Relaxed structures from a DFT study of N on O's site in amorphous In-Ga oxide (In:Ga = 1:1)

They can include metastable forms and reference structures, such as a clean host or a free molecule. Learned potentials proposed many of the starting structures, and made any amorphous part.

A periodic cell (Ga36In36NO107, charge -1), relaxed in r2SCAN:
180
Lattice="13.3057 0 0 0 13.3057 0 0 0 13.3057" pbc="T T T"
O 2.408 2.657 0.031
In 10.959 12.93 0.009
In 8.729 6.225 0.089
O 11.596 10.864 0.098
O 10.235 7.701 0.325
O 2.201 5.819 0.448
O 5.24 2.726 0.51
In 0.533 1.616 0.555
O 8.035 4.207 0.714
In 5.971 8.327 0.728
O 6.628 6.288 0.809
Ga 11.822 4.088 0.873
O 6.026 10.423 0.875
Ga 9.138 2.777 1.072
In 2.879 7.588 1.078
Ga 7.86 0.041 1.341
O 12.591 5.689 1.322
Ga 2.254 10.977 1.316
O 9.433 12.475 1.446
O 12.063 0.602 1.479
Ga 3.61 2.843 1.452
O 1.804 9.219 1.615
In 12.894 9.65 1.551
O 9.304 9.629 1.821
O 13.299 3.213 1.93
O 7.979 1.736 1.998
O 10.521 3.521 1.996
In 1.174 5.018 2.026
O 0.578 11.375 2.067
O 1.241 0.717 2.339
O 4.545 7.945 2.3
O 9.183 6.28 2.383
O 3.482 11.79 2.445
O 4.042 1.342 2.453
Ga 9.89 7.998 2.496
O 6.472 13.001 2.457
In 7.127 5.292 2.616
O 11.779 8.23 2.632
Ga 12.83 12.72 2.645
O 2.854 3.962 2.665
Ga 9.723 11.18 2.716
In 6.037 1.845 2.893
In 5.531 11.191 2.866
O 5.555 3.934 2.973
Ga 2.824 0.13 3.129
O 11.454 11.394 3.297
O 1.058 6.687 3.373
In 13.139 2.082 3.704
O 6.244 9.345 3.688
O 8.246 3.906 3.762
In 10.146 4.662 3.797
Ga 12.614 7.114 3.837
O 8.377 11.292 3.975
Ga 4.058 4.309 4.067
Ga 5.081 7.748 4.068
O 11.978 5.445 4.184
O 6.575 6.617 4.24
O 12.697 0.143 4.337
O 9.299 8.465 4.283
O 3.757 6.161 4.372
Ga 7.806 9.593 4.59
O 6.853 1.536 4.788
O 11.444 2.914 4.806
O 2.45 0.27 4.882
O 1.002 3.258 4.907
Ga 2.106 6.706 4.924
O 5.764 12.061 4.892
In 7.678 12.981 5.017
Ga 11.523 12.046 5.131
Ga 7.643 3.095 5.298
N 4.144 3.094 5.444
O 12.121 7.96 5.435
O 10.064 13.26 5.4
O 1.595 8.432 5.51
O 9.14 5.701 5.606
Ga 10.469 8.698 5.721
Ga 7.326 6.018 5.794
O 4.492 8.363 5.756
O 10.532 10.518 5.826
Ga 10.6 1.654 5.85
In 12.918 4.45 5.862
O 3.006 11.111 5.957
In 2.445 2.102 6.059
O 6.71 4.344 6.24
O 1.043 5.983 6.239
Ga 2.993 9.361 6.194
O 9.045 2.563 6.326
O 7.832 9.742 6.403
O 12.772 11.779 6.467
In 4.602 12.316 6.51
In 1.425 12.507 6.496
O 0.776 1.193 7.015
In 0.194 7.825 7.049
O 7.87 12.851 7.115
In 4.835 3.937 7.195
O 11.606 5.48 7.207
Ga 9.867 5.979 7.246
In 9.247 11.308 7.226
O 9.746 7.852 7.287
O 3.207 0.226 7.402
O 6.883 6.91 7.381
O 11.26 2.013 7.59
O 3.796 5.719 7.658
In 4.674 7.527 7.772
Ga 7.663 8.702 7.949
O 0.254 3.919 7.986
O 2.865 8.777 8.001
Ga 13.036 2.118 8.145
O 3.073 3.031 8.217
O 12.283 9.145 8.209
O 1.151 11.13 8.213
Ga 12.537 11.055 8.242
O 5.588 11.886 8.344
In 9.444 2.779 8.36
O 5.843 9.063 8.452
O 9.075 4.901 8.595
O 10.824 11.781 8.57
In 2.148 4.896 8.683
Ga 6.922 13.247 8.678
O 5.46 1.171 8.872
Ga 12.363 5.387 8.886
O 0.569 6.521 8.868
O 8.831 10.015 8.858
O 5.959 4.182 9.023
O 7.878 1.702 9.103
In 3.378 1.196 9.232
Ga 2.082 9.953 9.217
In 10.45 8.485 9.252
In 7.221 5.793 9.396
Ga 5.277 10.489 9.451
O 8.193 7.715 9.629
Ga 6.301 2.558 9.716
O 13.041 1.389 9.822
O 11.033 6.524 9.764
O 3.54 10.647 10.144
O 12.09 4.122 10.225
O 7.759 12.66 10.234
O 2.847 6.567 10.298
In 9.639 11.494 10.322
O 12.927 11.608 10.283
O 5.745 7.002 10.45
O 9.853 2.773 10.469
Ga 1.179 7.25 10.531
O 1.044 9.058 10.482
O 2.261 13.225 10.552
O 1.777 3.959 10.711
Ga 0.422 13.191 10.673
In 10.04 4.898 10.771
Ga 6.998 8.323 10.945
O 6.238 10.007 10.942
O 4.114 2.156 11.012
O 10.77 9.589 11.01
In 8.548 1.113 11.314
In 11.575 1.9 11.277
O 10.426 13.283 11.265
Ga 0.17 4.383 11.443
O 8.005 5.327 11.421
O 6.824 2.492 11.504
Ga 4.24 6.604 11.478
Ga 3.179 11.892 11.519
O 0.117 6.207 11.617
In 12.776 10.104 11.647
Ga 3.171 3.517 11.831
O 4.505 4.826 12.004
O 4.838 12.525 11.968
O 8.741 11.166 12.223
O 13.003 0.479 12.292
In 5.342 1.165 12.436
In 6.674 11.426 12.403
O 7.733 8.273 12.637
O 12.698 3.222 12.68
In 6.404 4.29 12.724
O 10.649 5.158 12.778
O 4.277 7.882 12.788
O 2.082 11.379 12.846
O 7.206 0.162 12.918
O 9.849 1.739 13.025
In 12.047 6.868 13.049
O 13.097 8.627 13.046
In 9.694 9.587 13.006

A periodic cell (Ga36In36NO107, charge -1), relaxed in HSE06:
180
Lattice="13.3057 0 0 0 13.3057 0 0 0 13.3057" pbc="T T T"
In 10.96 12.917 0.02
O 2.398 2.665 0.052
In 8.718 6.224 0.088
O 11.591 10.861 0.083
O 10.222 7.698 0.308
O 5.229 2.7 0.49
O 2.2 5.856 0.466
In 0.532 1.617 0.561
O 8.021 4.21 0.702
In 5.974 8.317 0.726
O 6.644 6.298 0.837
Ga 11.819 4.085 0.866
O 6.027 10.405 0.891
Ga 9.126 2.783 1.062
In 2.898 7.607 1.081
Ga 7.852 0.048 1.32
O 12.597 5.678 1.299
Ga 2.248 10.996 1.326
O 9.419 12.474 1.433
O 12.069 0.585 1.463
Ga 3.615 2.834 1.458
In 12.905 9.639 1.525
O 1.805 9.23 1.577
O 9.326 9.638 1.818
O 13.299 3.214 1.929
O 7.96 1.74 1.974
O 10.508 3.534 1.978
In 1.177 5.027 2.011
O 0.56 11.359 2.073
O 1.236 0.707 2.33
O 4.553 7.956 2.304
O 9.187 6.292 2.385
O 6.449 13.003 2.413
O 4.036 1.357 2.49
Ga 9.893 8.007 2.495
O 3.475 11.793 2.468
In 7.114 5.29 2.621
O 11.785 8.233 2.616
Ga 12.827 12.719 2.649
O 2.856 3.974 2.652
Ga 9.717 11.193 2.717
In 6.037 1.83 2.898
In 5.531 11.205 2.873
O 5.554 3.918 2.976
Ga 2.813 0.136 3.141
O 11.435 11.424 3.313
O 1.043 6.684 3.369
In 13.121 2.092 3.697
O 6.23 9.374 3.718
O 8.247 3.925 3.76
In 10.138 4.68 3.776
Ga 12.605 7.119 3.834
O 8.375 11.309 3.979
Ga 4.05 4.31 4.061
Ga 5.082 7.756 4.07
O 11.954 5.46 4.188
O 6.567 6.617 4.239
O 12.678 0.169 4.322
O 9.3 8.49 4.279
O 3.743 6.163 4.371
Ga 7.806 9.612 4.596
O 6.893 1.536 4.767
O 11.431 2.928 4.784
O 2.412 0.277 4.886
O 0.966 3.231 4.932
Ga 2.093 6.714 4.913
O 5.774 12.099 4.895
In 7.697 12.987 5.045
Ga 11.518 12.07 5.14
Ga 7.65 3.106 5.293
O 12.111 7.974 5.423
O 10.064 13.285 5.399
N 4.108 3.127 5.463
O 1.595 8.432 5.53
O 9.128 5.7 5.617
Ga 10.461 8.71 5.722
Ga 10.596 1.679 5.838
Ga 7.319 6.016 5.793
O 4.476 8.362 5.752
O 10.537 10.53 5.844
In 12.907 4.457 5.853
O 3.019 11.115 5.971
In 2.442 2.099 6.054
O 6.685 4.344 6.211
O 1.002 6 6.206
Ga 2.987 9.367 6.205
O 9.045 2.578 6.331
O 7.847 9.727 6.411
O 12.778 11.813 6.469
In 4.624 12.293 6.523
In 1.444 12.513 6.519
In 0.172 7.818 7.032
O 0.83 1.19 7.079
O 7.887 12.82 7.122
In 4.818 3.964 7.192
O 11.599 5.454 7.208
Ga 9.867 5.974 7.25
O 9.762 7.845 7.285
In 9.255 11.284 7.251
O 3.251 0.225 7.397
O 6.873 6.906 7.378
O 11.276 2.039 7.568
O 3.79 5.73 7.696
In 4.675 7.532 7.75
O 0.272 3.925 7.991
Ga 7.657 8.692 7.958
O 2.899 8.798 8.009
Ga 13.044 2.128 8.152
O 12.285 9.137 8.196
Ga 12.541 11.049 8.224
O 1.149 11.106 8.196
O 3.104 3.041 8.252
O 5.61 11.865 8.344
In 9.468 2.784 8.358
O 5.841 9.048 8.464
O 9.073 4.894 8.598
O 10.829 11.751 8.588
In 2.158 4.881 8.724
Ga 6.943 13.232 8.681
O 5.485 1.138 8.93
Ga 12.37 5.388 8.879
O 0.575 6.518 8.861
O 8.841 9.993 8.865
O 5.984 4.173 8.999
O 7.903 1.705 9.074
In 3.4 1.196 9.225
In 10.455 8.479 9.243
Ga 2.083 9.951 9.223
In 7.221 5.79 9.405
Ga 5.271 10.477 9.455
O 8.176 7.706 9.626
Ga 6.346 2.555 9.685
O 11.02 6.519 9.742
O 13.013 1.382 9.821
O 3.537 10.657 10.144
O 12.089 4.134 10.217
O 7.816 12.672 10.213
O 2.835 6.55 10.33
In 9.644 11.481 10.333
O 12.963 11.606 10.289
O 9.873 2.761 10.464
O 5.748 6.982 10.468
Ga 1.171 7.244 10.53
O 1.042 9.05 10.477
O 2.267 13.224 10.527
O 1.772 3.962 10.738
Ga 0.431 13.202 10.673
In 10.044 4.893 10.766
Ga 6.988 8.316 10.947
O 6.232 10.003 10.945
O 4.085 2.128 11.035
O 10.769 9.583 10.998
In 8.563 1.104 11.311
In 11.574 1.883 11.291
O 10.433 13.263 11.296
Ga 0.155 4.386 11.442
O 8.01 5.312 11.417
O 6.831 2.48 11.482
Ga 4.242 6.586 11.488
Ga 3.186 11.908 11.516
O 0.099 6.209 11.613
In 12.757 10.097 11.624
Ga 3.169 3.497 11.845
O 4.51 4.808 12.016
O 4.851 12.516 11.971
O 8.715 11.12 12.205
O 13.023 0.502 12.288
In 5.357 1.155 12.407
In 6.661 11.399 12.428
O 7.717 8.259 12.636
O 12.684 3.224 12.677
In 6.408 4.259 12.711
O 10.639 5.168 12.766
O 4.291 7.865 12.797
O 7.211 0.143 12.893
O 2.115 11.422 12.867
O 9.832 1.742 13.018
In 12.034 6.864 13.05
O 13.062 8.629 13.025
In 9.701 9.585 13.008
